Tetragonal Au2MgSiTe4 from first principles

Au2MgSiTe4 was derived from Ag2ZnSiTe4 (I-4; itself a constructed crystal) by replacing Ag by Au, then replacing Zn by Mg.

How was it computed?
r2SCAN: meta-GGA DFT (our DFT code), gave the structure
HSE06: hybrid DFT (our DFT code), relaxed for itself
PBEsol: plane-wave DFT (our DFT code), relaxed for itself

Computing times, on virtual CPUs of a shared AMD EPYC server
Method | k-points | One run
r2SCAN (our DFT code) | 9×9×9 | 2.5 min on 2 CPUs
PBEsol (our DFT code) | 9×9×9 | 2.7 min on 1 CPU
TASK (VASP) | 9×9×9 | not given
TPSSh (VASP) | 3×3×3 | not given
HSE06 (our DFT code) | 9×9×9 | 82 s on 16 CPUs
One run is the wall time to compute the 8-atom cell from scratch, at fixed geometry with those k-points, plus any analysis of its bands, orbitals and charges, which differs between methods. Semilocal runs correct the energies, forces and stresses of TPSSh (VASP) for a coarse k-mesh, and a single run's time leaves them out.

Spin-orbit coupling is left out of the properties listed below, though the crystal holds Te.

What does the calculation predict?
Property | r2SCAN | HSE06 | PBEsol
Band gap (eV) | 0.47 | 0.92 | 0.08
Formation energy (eV/atom) | −0.262 | −0.307 | −0.170
Volume per atom (Å³) | 30.51 | 30.47 | 29.91
Harmonic-mean electron mass (m_e) | 0.064 | 0.088 | n/a
Harmonic-mean hole mass (m_e) | 0.17 | 0.23 | n/a
Highest TO phonon at Γ (cm⁻¹) | 329 | n/a | 325

In r2SCAN the gap is direct; the valence edge is mainly Te p and Au d. r2SCAN+D3(BJ)-ATM+SOC in our DFT code has no result, as its electronic state failed the program's own checks.

What is known of its stability?
At 0 K, r2SCAN finds no imaginary vibration at the zone centre, though the machine-learned potential PET-OMat-S finds a vibration that is very soft or unstable.

Where are the atoms?
The crystal is tetragonal (I-4). Its primitive cell in POSCAR format:
Au2MgSiTe4
1.0
-3.1294 3.1294 6.23
3.1294 -3.1294 6.23
3.1294 3.1294 -6.23
Si Mg Au Te
1 1 2 4
Direct
0.75 0.25 0.5
0.5 0.5 0
0 0 0
0.25 0.75 0.5
0.3917 0.9002 0.0283
0.0998 0.128 0.4914
0.872 0.3634 0.9717
0.6366 0.6083 0.5086